Relaxed point defects in Cs3InSb2 (Ibam)

Each is one defect in a periodic cell, named by the atoms that it adds and removes. Nearby atoms may have rearranged, and its site needn't be the most stable one. Unless it was free, the lattice is the bulk crystal's, which may come from another functional.

Sb in place of one Cs atom (Cs23In8Sb17, charge -2), relaxed in r2SCAN+rVV10:
48
Lattice="8.8713 0 -7.6327 8.8713 0 7.6327 0 -16.3005 0" pbc="T T T"
In 8.894 -8.113 -5.748
Sb 8.318 -14.428 -5.26
Sb 5.768 -14.641 -4.078
Cs 6.55 -2.579 -4.092
Sb 11.929 -1.694 -3.959
Cs 11.573 -13.539 -3.871
Cs 7.044 -11.071 -3.933
Cs 10.856 -5.362 -3.87
Sb 10.538 -9.613 -3.83
Sb 7.274 -6.591 -3.808
Cs 8.927 -0.119 -2.382
Cs 13.313 -7.996 -1.954
Cs 4.419 -8.493 -1.921
In 8.89 -8.155 -1.923
In 4.63 -0.1 -1.895
In 13.269 -0.119 -1.932
Cs 6.874 -13.708 -0.201
Cs 14.815 -13.257 -0.186
Cs 11.003 -2.754 -0.202
Sb 11.457 -14.915 -0.106
Sb 1.649 -6.603 -0.059
Cs 6.827 -5.421 -0.059
Sb 3.287 -14.711 -0.011
Cs 10.894 -11.002 -0.036
Sb 7.364 -9.773 -0.015
Sb 16.062 -9.536 -0.038
Sb 10.45 -6.593 -0.003
Cs 15.818 -5.379 -0.023
Sb 14.582 -1.789 0.02
Sb 6.251 -1.667 -0.049
Cs 2.527 -2.678 0.094
Cs 1.492 -11.444 0.346
In 13.074 -0.097 1.83
Cs 4.479 -8.184 1.851
In 8.902 -8.188 1.891
Cs 13.277 -8.116 1.94
In 4.7 -0.059 1.894
Cs 8.91 -0.191 2.026
Cs 6.855 -10.994 3.75
Sb 10.427 -9.817 3.782
Sb 7.342 -6.594 3.77
Cs 10.941 -5.345 3.822
Sb 6.245 -14.905 3.945
Cs 11.112 -13.726 3.999
Cs 6.644 -2.737 4.001
Sb 11.682 -1.564 3.984
In 8.914 -8.178 5.684
Cs 8.796 -16.194 6.644

Sb in place of one Cs atom (Cs23In8Sb17, charge +1, atomic moments summing to 0.4 μB), loosely relaxed in r2SCAN+rVV10:
48
Lattice="8.8713 0 -7.6327 8.8713 0 7.6327 0 -16.3005 0" pbc="T T T"
Cs 8.859 -0.026 -5.746
In 9.096 -8.146 -5.626
Cs 11.313 -13.425 -4.111
Sb 6.03 -14.716 -3.85
Sb 7.304 -6.735 -3.763
Cs 6.413 -2.783 -3.803
Sb 11.724 -1.571 -3.835
Cs 7.103 -11.016 -3.719
Sb 10.543 -9.679 -3.653
Cs 10.886 -5.334 -3.711
In 13.267 -16.257 -1.959
Cs 8.914 -16.191 -1.94
In 4.468 -0.012 -1.949
Cs 4.374 -8.358 -1.755
In 8.937 -8.17 -1.796
Cs 13.407 -8.212 -1.771
Cs 15.364 -13.535 -0.096
Sb 14.883 -1.507 -0.053
Sb 2.863 -14.811 -0.038
Sb 11.767 -14.689 -0.022
Cs 6.291 -13.503 -0.033
Cs 10.828 -11.01 -0.009
Sb 16.462 -9.742 0.007
Cs 6.894 -5.349 0.022
Cs 2.488 -2.703 -0.048
Cs 11.331 -2.749 -0.01
Sb 6.065 -1.562 -0.043
Sb 7.343 -9.763 0.061
Sb 1.639 -6.433 0.096
Sb 10.532 -6.7 0.186
Cs 15.772 -5.242 0.187
In 13.319 -16.26 1.875
Cs 8.882 -16.222 1.87
Cs 4.347 -8.355 1.897
In 4.446 -0.042 1.87
Cs 13.444 -8.484 1.979
In 8.743 -8.139 1.955
Sb 5.974 -14.733 3.748
Cs 6.852 -11.012 3.764
Cs 10.865 -5.265 3.792
Cs 6.427 -2.726 3.829
Sb 11.728 -1.52 3.771
Cs 11.395 -13.533 3.852
Sb 10.448 -9.629 3.944
Sb 7.211 -6.57 3.867
Cs 8.864 -16.204 5.658
In 8.93 -7.831 5.801
Sb 9.774 -11.114 6.336

Sb in place of one Cs atom (Cs23In8Sb17, charge -1, atomic moments summing to 0.4 μB), loosely relaxed in r2SCAN+rVV10:
48
Lattice="8.8713 0 -7.6327 8.8713 0 7.6327 0 -16.3005 0" pbc="T T T"
In 8.875 -8.128 -5.744
Sb 8.345 -14.38 -5.258
Sb 5.861 -14.782 -4.1
Cs 6.502 -2.679 -4.046
Sb 11.868 -1.645 -3.974
Cs 6.993 -11.014 -3.885
Cs 10.84 -5.378 -3.87
Cs 11.65 -13.466 -3.837
Sb 10.494 -9.657 -3.831
Sb 7.269 -6.6 -3.809
Cs 8.924 -0.136 -2.276
In 13.273 -0.116 -1.951
Cs 4.422 -8.389 -1.918
In 8.875 -8.161 -1.92
Cs 13.3 -8.042 -1.948
In 4.592 -0.112 -1.815
Cs 14.831 -13.267 -0.231
Cs 11.035 -2.796 -0.242
Sb 11.479 -14.902 -0.112
Cs 6.856 -13.678 -0.07
Sb 3.259 -14.68 0.009
Cs 10.875 -10.977 -0.035
Sb 7.341 -9.772 -0.014
Sb 16.076 -9.597 -0.024
Sb 1.625 -6.614 -0.044
Sb 10.439 -6.604 -0.004
Cs 6.826 -5.442 -0.04
Cs 15.796 -5.412 -0.036
Sb 14.614 -1.788 -0.001
Sb 6.226 -1.666 -0.03
Cs 2.499 -2.726 0.101
Cs 1.651 -11.257 0.203
In 13.075 -0.124 1.766
Cs 4.465 -8.195 1.865
In 8.895 -8.194 1.894
Cs 13.273 -8.109 1.926
In 4.675 -0.047 1.903
Cs 8.927 -0.2 2.016
Cs 6.879 -10.983 3.764
Sb 10.438 -9.811 3.793
Sb 7.331 -6.613 3.778
Cs 10.906 -5.333 3.82
Sb 6.251 -14.913 3.928
Cs 11.205 -13.684 3.949
Cs 6.573 -2.776 3.947
Sb 11.723 -1.508 3.98
In 8.903 -8.187 5.694
Cs 8.814 -16.194 6.561

Sb in place of one In atom (Cs24In7Sb17, charge +2), relaxed in r2SCAN+rVV10:
48
Lattice="8.8713 0 -7.6327 8.8713 0 7.6327 0 -16.3005 0" pbc="T T T"
In 8.859 -8.147 -5.726
Cs 8.842 -0.013 -5.717
Cs 6.369 -2.882 -3.908
Sb 11.788 -1.526 -3.864
Sb 6.035 -14.745 -3.809
Cs 6.892 -10.87 -3.814
Sb 10.447 -9.688 -3.818
Sb 7.297 -6.579 -3.811
Cs 10.856 -5.427 -3.831
Cs 11.291 -13.404 -3.74
In 4.437 -16.296 -1.984
Cs 4.437 -8.162 -1.909
Cs 13.307 -8.159 -1.903
In 8.872 -8.14 -1.906
Cs 8.873 -0.056 -1.918
In 13.312 -16.297 -1.843
Cs 6.457 -13.405 -0.077
Cs 2.411 -2.89 -0.084
Sb 11.721 -14.749 -0.01
Cs 1.988 -10.87 0.023
Cs 10.853 -10.871 -0.001
Sb 7.297 -9.692 0.002
Sb 16.168 -9.723 0.002
Sb 1.575 -6.606 -0.004
Sb 10.447 -6.573 -0.005
Cs 6.884 -5.427 0.016
Cs 15.762 -5.427 -0.009
Sb 5.948 -1.526 0.043
Sb 14.906 -1.546 -0.018
Sb 2.924 -14.775 0.055
Cs 15.235 -13.416 0.101
Cs 11.386 -2.882 0.09
Cs 4.435 -8.135 1.907
In 8.885 -8.146 1.906
Cs 13.308 -8.137 1.907
Sb 4.436 -0.003 1.909
Cs 8.908 -0.021 1.913
In 13.311 -0.002 1.911
Cs 11.377 -13.42 3.714
Sb 5.963 -14.777 3.754
Cs 6.886 -10.871 3.793
Sb 10.446 -9.721 3.814
Sb 7.301 -6.609 3.821
Cs 10.851 -5.425 3.825
Sb 11.707 -1.546 3.832
Cs 6.47 -2.891 3.897
Cs 8.875 -16.187 5.715
In 8.873 -8.162 5.726

Cs in place of one Sb atom (Cs25In8Sb15, charge +2), loosely relaxed in r2SCAN+rVV10:
48
Lattice="8.8713 0 -7.6327 8.8713 0 7.6327 0 -16.3005 0" pbc="T T T"
In 8.826 -8.073 -6.07
Cs 8.79 -16.258 -5.655
Sb 10.498 -9.533 -4.073
Cs 7.117 -11.082 -3.883
Sb 7.269 -6.694 -3.907
Sb 5.968 -14.755 -3.799
Cs 11.382 -13.486 -3.819
Cs 6.41 -2.783 -3.764
Sb 11.712 -1.558 -3.807
Cs 10.785 -5.354 -3.636
Cs 13.277 -8.273 -1.951
In 8.911 -8.241 -1.999
In 4.462 -16.293 -1.874
Cs 8.814 -16.26 -1.895
In 13.285 -0.026 -1.884
Cs 4.769 -8.46 -1.782
Cs 1.678 -5.685 -1.186
Cs 11.232 -2.656 -0.161
Cs 11.006 -11.018 -0.125
Sb 10.499 -6.726 -0.066
Cs 7.089 -5.344 -0.118
Sb 11.691 -14.814 0.043
Cs 15.231 -13.756 0.034
Cs 6.398 -13.5 0.011
Sb 5.989 -1.632 0.03
Sb 2.891 -14.764 0.055
Cs 1.761 -11.149 0.083
Sb 15.802 -10.098 0.089
Cs 15.186 -5.426 0.141
Sb 14.847 -1.621 0.051
Sb 7.516 -9.704 0.176
Cs 2.397 -2.351 0.153
In 4.493 -16.297 1.965
Cs 13.201 -8.413 2.04
Cs 4.675 -7.9 1.963
Cs 8.849 -0.071 1.959
In 13.252 -0.061 1.967
In 8.982 -8.092 2.086
Cs 11.155 -5.082 2.967
Cs 7.006 -11.154 3.743
Sb 6.026 -14.788 3.867
Cs 11.328 -13.471 3.857
Cs 6.398 -2.752 3.873
Sb 11.681 -1.561 3.934
Sb 7.45 -6.477 4.099
Sb 10.464 -9.385 4.235
Cs 8.831 -16.277 5.764
In 8.381 -8.488 5.983

Cs in place of one Sb atom (Cs25In8Sb15, charge +4), relaxed in r2SCAN+rVV10:
48
Lattice="8.8713 0 -7.6327 8.8713 0 7.6327 0 -16.3005 0" pbc="T T T"
Cs 8.914 -0.036 -5.751
In 8.625 -8.479 -5.465
Sb 7.355 -6.519 -3.954
Sb 6.053 -14.789 -3.882
Cs 11.405 -13.599 -3.852
Sb 10.583 -9.632 -3.91
Cs 6.535 -2.68 -3.78
Sb 11.795 -1.593 -3.847
Cs 7.033 -11.272 -3.487
Cs 10.97 -5.26 -3.504
Cs 8.926 -16.187 -1.967
Cs 13.408 -8.45 -1.958
In 4.53 -0.01 -1.958
In 8.963 -8.114 -1.94
Cs 4.543 -7.962 -1.937
In 13.37 -0.041 -1.929
Cs 17.639 -5.197 -0.075
Sb 2.929 -14.838 -0.015
Sb 11.82 -14.78 -0.019
Cs 6.423 -13.61 -0.018
Cs 15.361 -13.58 -0.014
Cs 2.075 -11.164 -0.014
Cs 10.811 -11.097 -0.042
Sb 16.313 -9.745 -0.021
Sb 7.328 -9.559 -0.023
Sb 10.616 -6.693 -0.024
Cs 7.191 -5.178 -0.029
Cs 2.649 -2.497 -0.018
Cs 11.117 -2.467 -0.042
Sb 14.968 -1.603 -0.031
Sb 6.137 -1.528 -0.021
Cs 13.997 -5.113 0.166
Cs 8.924 -16.227 1.925
Cs 13.381 -8.543 1.913
In 8.976 -8.125 1.89
Cs 4.59 -7.796 1.89
In 13.369 -0.058 1.882
In 4.533 -0.013 1.921
Cs 6.908 -11.227 3.432
Cs 11.026 -5.288 3.476
Sb 6.064 -14.788 3.832
Cs 11.386 -13.622 3.797
Sb 10.533 -9.733 3.819
Cs 6.525 -2.693 3.772
Sb 11.798 -1.606 3.812
Sb 7.423 -6.51 3.924
In 8.653 -8.514 5.412
Cs 8.92 -0.004 5.712

Cs in place of one Sb atom (Cs25In8Sb15, charge +1, atomic moments summing to 0.1 μB), loosely relaxed in r2SCAN+rVV10:
48
Lattice="8.8713 0 -7.6327 8.8713 0 7.6327 0 -16.3005 0" pbc="T T T"
In 8.698 -8.202 -6.185
Cs 8.976 -0.123 -5.657
Sb 10.362 -9.573 -4.156
Sb 7.246 -6.631 -4.146
Cs 6.95 -11.034 -3.885
Sb 6.126 -14.824 -3.799
Cs 11.497 -13.487 -3.79
Cs 10.824 -5.378 -3.737
Cs 6.539 -2.828 -3.689
Sb 11.876 -1.576 -3.747
Cs 13.233 -8.524 -2.117
In 8.807 -8.16 -2.108
Cs 9.022 -16.173 -1.896
Cs 4.389 -7.837 -1.891
In 4.602 -0.022 -1.852
In 13.437 -0.067 -1.811
Cs 10.712 -11.028 -0.069
Sb 15.84 -10.091 -0.077
Sb 7.235 -9.56 -0.063
Sb 10.514 -6.777 -0.088
Cs 6.493 -13.464 0.013
Cs 1.841 -11.136 -0.041
Cs 7.073 -5.251 0.02
Cs 11.262 -2.68 -0.015
Sb 3.004 -14.811 0.09
Sb 11.877 -14.804 0.104
Cs 15.422 -13.769 0.103
Cs 14.491 -5.611 0.117
Sb 14.968 -1.77 0.071
Sb 6.325 -1.414 0.083
Cs 2.967 -2.607 0.226
Cs 4.431 -7.802 1.807
In 4.652 -16.258 2.026
Cs 13.21 -8.691 1.978
In 8.837 -8.173 1.955
In 13.399 -0.135 1.998
Cs 9.035 -16.253 2.07
Cs 11.073 -5.442 3.418
Cs 6.888 -11.04 3.748
Cs 6.52 -2.752 3.824
Cs 11.473 -13.522 3.887
Sb 6.174 -14.783 3.966
Sb 10.337 -9.649 3.998
Sb 7.351 -6.576 4
Sb 11.845 -1.69 3.964
Cs 9.005 -0.059 5.845
In 8.656 -8.323 5.983
Cs 9.038 -4.68 6.877

Cs in place of one Sb atom (Cs25In8Sb15, charge +3, atomic moments summing to 0.3 μB), relaxed in r2SCAN+rVV10:
48
Lattice="8.8713 0 -7.6327 8.8713 0 7.6327 0 -16.3005 0" pbc="T T T"
Cs 8.957 -0.027 -5.855
In 8.956 -8.248 -5.713
Sb 7.417 -6.552 -3.951
Sb 6.109 -14.814 -3.936
Cs 11.519 -13.544 -3.933
Sb 10.584 -9.685 -3.852
Sb 11.777 -1.526 -3.913
Cs 7.033 -11.109 -3.758
Cs 11.035 -5.32 -3.589
Cs 6.924 -2.568 -3.572
Cs 9 -15.969 -1.976
In 8.988 -8.111 -1.954
Cs 4.529 -7.939 -1.953
In 4.598 -0.043 -1.991
In 13.412 -0.024 -1.986
Cs 13.396 -8.241 -1.873
Cs 11.107 -2.534 -0.335
Cs 16.71 -5.238 -0.228
Sb 2.985 -14.845 -0.098
Cs 15.432 -13.619 -0.076
Cs 6.472 -13.545 -0.051
Cs 2.056 -11.144 -0.061
Cs 10.858 -11.061 -0.079
Sb 7.333 -9.606 -0.079
Sb 14.972 -1.696 -0.134
Sb 11.893 -14.805 -0.009
Sb 16.27 -9.808 0.032
Sb 10.588 -6.583 0.03
Cs 7.092 -5.298 -0.006
Cs 2.728 -2.704 -0.029
Sb 6.224 -1.534 -0.047
Cs 13.579 -4.492 1.701
In 8.949 -8.176 1.848
Cs 4.432 -7.997 1.829
In 13.448 -0.144 1.841
In 4.583 -0.013 1.849
Cs 13.401 -8.423 1.9
Cs 9.046 -0.072 1.909
Cs 6.868 -11.149 3.532
Cs 11.45 -13.599 3.738
Cs 6.435 -2.808 3.741
Sb 6.156 -14.824 3.771
Sb 10.534 -9.712 3.812
Sb 7.26 -6.713 3.807
Cs 10.668 -5.421 3.807
Sb 11.97 -1.777 3.791
In 8.644 -8.532 5.501
Cs 9.014 -0.133 5.644

Cs in place of one Sb atom (Cs25In8Sb15, charge -1, atomic moments summing to 0.2 μB), loosely relaxed in r2SCAN+rVV10:
48
Lattice="8.8713 0 -7.6327 8.8713 0 7.6327 0 -16.3005 0" pbc="T T T"
Cs 8.824 -16.208 -5.698
In 9.055 -8.059 -5.724
Sb 6.045 -14.717 -3.858
Cs 6.855 -10.904 -3.943
Cs 11.348 -13.538 -3.784
Cs 6.392 -2.896 -3.81
Sb 11.739 -1.559 -3.845
Sb 10.391 -9.903 -3.694
Sb 7.156 -6.659 -3.729
Cs 10.721 -5.417 -3.512
In 4.508 -16.233 -1.953
Cs 4.355 -8.387 -1.936
In 8.77 -8.269 -1.916
Cs 13.253 -8.255 -1.897
Cs 8.878 -0.019 -1.932
In 13.345 -0.047 -1.902
Sb 11.731 -14.823 0.004
Sb 2.932 -14.653 0.001
Cs 6.493 -13.53 -0.005
Cs 15.202 -13.412 0
Cs 1.809 -10.951 -0.013
Cs 10.779 -11.046 -0.01
Sb 7.207 -9.84 -0.005
Sb 16.155 -9.679 -0.006
Sb 10.369 -6.676 -0.017
Cs 2.199 -5.553 -0.023
Cs 15.793 -5.622 -0.023
Cs 6.916 -5.354 -0.002
Cs 11.394 -2.823 -0.005
Cs 2.396 -2.075 0.002
Sb 14.947 -1.623 -0.005
Sb 6.007 -1.542 -0.006
In 4.515 -16.233 1.947
Cs 4.35 -8.416 1.935
In 8.772 -8.267 1.898
Cs 13.264 -8.201 1.878
In 13.345 -0.053 1.9
Cs 8.882 -0.046 1.93
Cs 10.698 -5.407 3.5
Sb 10.425 -9.886 3.663
Sb 7.144 -6.671 3.713
Cs 11.349 -13.534 3.774
Cs 6.388 -2.899 3.802
Sb 11.735 -1.565 3.847
Sb 6.052 -14.719 3.851
Cs 6.891 -10.918 3.925
Cs 8.829 -16.194 5.693
In 9.056 -8.064 5.706

In in place of one Cs atom (Cs23In9Sb16, charge +2), relaxed in r2SCAN+rVV10:
48
Lattice="8.8713 0 -7.6327 8.8713 0 7.6327 0 -16.3005 0" pbc="T T T"
In 9.772 -16.259 -5.714
In 8.837 -8.148 -5.736
Cs 6.627 -2.648 -4.058
Sb 11.614 -1.446 -3.921
Sb 5.905 -14.786 -3.818
Cs 6.895 -10.938 -3.835
Sb 10.435 -9.667 -3.826
Sb 7.274 -6.579 -3.823
Cs 10.816 -5.374 -3.849
Cs 11.37 -13.356 -3.703
Cs 8.81 -16.195 -1.963
In 13.299 -16.173 -1.883
Cs 4.428 -8.174 -1.927
Cs 13.297 -8.158 -1.915
In 8.853 -8.137 -1.92
In 4.446 -0.133 -1.94
Cs 6.874 -5.376 -0.062
Cs 2.479 -2.92 -0.097
Sb 11.709 -14.695 0.005
Cs 6.285 -13.435 -0.008
Cs 1.952 -10.929 0.025
Cs 10.861 -10.9 0.004
Sb 7.286 -9.711 -0.009
Sb 16.155 -9.734 -0.004
Sb 1.565 -6.626 -0.013
Sb 10.436 -6.599 -0.009
Cs 15.76 -5.384 -0.009
Cs 11.212 -2.806 0.016
Sb 6.027 -1.584 -0.001
Sb 14.74 -1.553 -0.029
Sb 2.76 -14.855 0.103
Cs 15.484 -13.655 0.227
In 8.858 -8.152 1.898
Cs 4.442 -8.141 1.905
Cs 13.3 -8.143 1.906
In 4.556 -0.009 1.908
Cs 8.86 -0.003 1.918
In 13.197 -0.019 1.905
Sb 6.018 -14.726 3.815
Cs 11.266 -13.512 3.804
Sb 10.438 -9.709 3.804
Sb 7.287 -6.604 3.813
Cs 10.863 -5.398 3.81
Cs 6.267 -2.888 3.825
Sb 11.698 -1.598 3.829
Cs 6.883 -10.935 3.855
In 8.86 -8.17 5.722
Cs 8.789 -0.09 5.803

In in place of one Cs atom (Cs23In9Sb16, charge +1, atomic moments summing to 0.4 μB), loosely relaxed in r2SCAN+rVV10:
48
Lattice="8.8713 0 -7.6327 8.8713 0 7.6327 0 -16.3005 0" pbc="T T T"
In 9.739 -16.245 -5.711
In 8.835 -8.148 -5.739
Cs 6.634 -2.636 -4.059
Sb 11.623 -1.459 -3.917
Sb 5.914 -14.777 -3.805
Cs 6.9 -10.93 -3.831
Sb 10.428 -9.679 -3.827
Sb 7.28 -6.568 -3.823
Cs 10.805 -5.387 -3.846
Cs 11.366 -13.362 -3.71
Cs 8.811 -16.201 -1.994
In 13.298 -16.192 -1.89
Cs 4.423 -8.176 -1.912
Cs 13.293 -8.16 -1.899
In 8.852 -8.139 -1.914
In 4.443 -0.115 -1.932
Cs 6.874 -5.388 -0.06
Cs 2.478 -2.909 -0.086
Sb 11.702 -14.704 0
Cs 6.316 -13.449 -0.014
Cs 1.942 -10.922 0.025
Cs 10.856 -10.888 0.005
Sb 7.278 -9.722 -0.01
Sb 16.142 -9.741 0
Sb 1.569 -6.617 -0.012
Sb 10.439 -6.589 -0.008
Cs 15.762 -5.391 -0.01
Cs 11.206 -2.791 0.007
Sb 6.042 -1.581 -0.006
Sb 14.749 -1.561 -0.03
Sb 2.764 -14.85 0.086
Cs 15.491 -13.664 0.231
In 8.852 -8.152 1.894
Cs 4.435 -8.14 1.894
Cs 13.295 -8.141 1.892
In 4.552 -0.008 1.905
Cs 8.868 -0.009 1.917
In 13.207 -0.015 1.907
Sb 6.034 -14.732 3.815
Cs 11.242 -13.525 3.809
Sb 10.426 -9.72 3.804
Sb 7.293 -6.59 3.816
Cs 10.853 -5.413 3.809
Cs 6.304 -2.867 3.826
Sb 11.695 -1.597 3.832
Cs 6.885 -10.922 3.853
In 8.855 -8.172 5.728
Cs 8.794 -0.088 5.819

One Cs vacancy (Cs47In16Sb32, charge -1), relaxed in r2SCAN+rVV10:
95
Lattice="8.8713 0 -15.2654 -8.8713 0 -15.2654 8.8713 16.3005 0" pbc="T T T"
Cs 4.436 8.152 -28.621
Cs 2.35 2.637 -26.878
Cs 6.529 13.667 -26.878
Sb 1.582 6.566 -26.715
Sb 7.291 9.735 -26.713
Cs 0.002 0.003 -25.066
Cs 4.436 8.149 -24.803
Sb 2.849 1.543 -22.933
Cs -2.443 2.757 -22.947
Cs 1.967 5.338 -22.923
Sb 7.283 6.599 -22.9
Sb 1.589 9.702 -22.902
Cs 6.904 10.963 -22.926
Cs 11.317 13.544 -22.949
Sb 6.026 14.758 -22.936
Cs 0.001 -0.001 -21.052
In 4.438 0.015 -20.99
In 0 8.151 -20.993
Cs 4.436 8.152 -20.992
In 8.872 8.151 -20.993
In 4.436 16.284 -20.991
Sb -2.843 1.558 -19.107
Cs 2.459 2.773 -19.088
Cs 6.905 5.339 -19.058
Cs -1.963 5.367 -19.089
Sb 1.584 6.601 -19.08
Sb 7.288 9.7 -19.078
Cs 10.834 10.933 -19.088
Cs 1.966 10.961 -19.056
Cs 6.415 13.528 -19.085
Sb 11.715 14.744 -19.104
Sb 6.031 1.543 -19.049
Sb 2.844 14.759 -19.047
In -4.407 0.004 -17.159
Cs 0.001 0 -17.196
Cs 4.435 8.149 -17.174
In 8.87 8.134 -17.17
In 0.002 8.166 -17.17
In 13.282 16.298 -17.16
Sb 2.823 1.587 -15.274
Cs -2.403 2.762 -15.268
Cs 10.848 5.341 -15.271
Cs 1.981 5.377 -15.261
Sb -1.586 6.612 -15.265
Sb 7.288 6.564 -15.265
Sb 1.584 9.737 -15.266
Sb 10.457 9.689 -15.266
Cs 6.89 10.926 -15.263
Cs -1.977 10.96 -15.273
Cs 11.277 13.538 -15.27
Sb 6.049 14.71 -15.274
Sb -5.937 1.567 -15.248
Sb 14.81 14.732 -15.249
Cs 6.526 2.633 -15.106
Cs 2.345 13.669 -15.104
In -4.366 -0.001 -13.357
In 4.371 0.002 -13.356
In 8.872 8.128 -13.359
In 0 8.174 -13.36
Cs 4.436 8.152 -13.362
Cs 8.871 16.298 -13.357
Sb 5.938 1.574 -11.464
Cs -1.981 5.378 -11.454
Sb 1.58 6.611 -11.451
Cs 10.853 10.922 -11.452
Sb 2.938 14.726 -11.465
Sb -2.822 1.593 -11.444
Cs 2.406 2.767 -11.448
Cs 6.895 5.344 -11.445
Sb 7.292 9.69 -11.45
Cs 1.977 10.959 -11.443
Cs 6.466 13.536 -11.447
Sb 11.696 14.707 -11.445
In 4.408 0.003 -9.56
In 4.465 16.298 -9.559
Cs 0 0 -9.524
Cs 4.436 8.149 -9.531
In 8.874 8.135 -9.541
In -0.002 8.164 -9.541
Sb 2.848 1.56 -7.612
Cs -2.456 2.77 -7.63
Cs 1.963 5.364 -7.626
Sb 7.284 6.584 -7.629
Sb 1.588 9.717 -7.63
Cs 6.909 10.936 -7.628
Cs 11.33 13.529 -7.63
Sb 6.025 14.74 -7.612
Cs 4.436 8.152 -5.726
Cs 8.871 16.299 -5.661
Cs 2.446 2.759 -3.77
Sb 1.585 6.583 -3.822
Sb 7.287 9.717 -3.821
Cs 6.429 13.542 -3.769
Cs 4.436 8.149 -1.916
Cs 0 0 -1.649
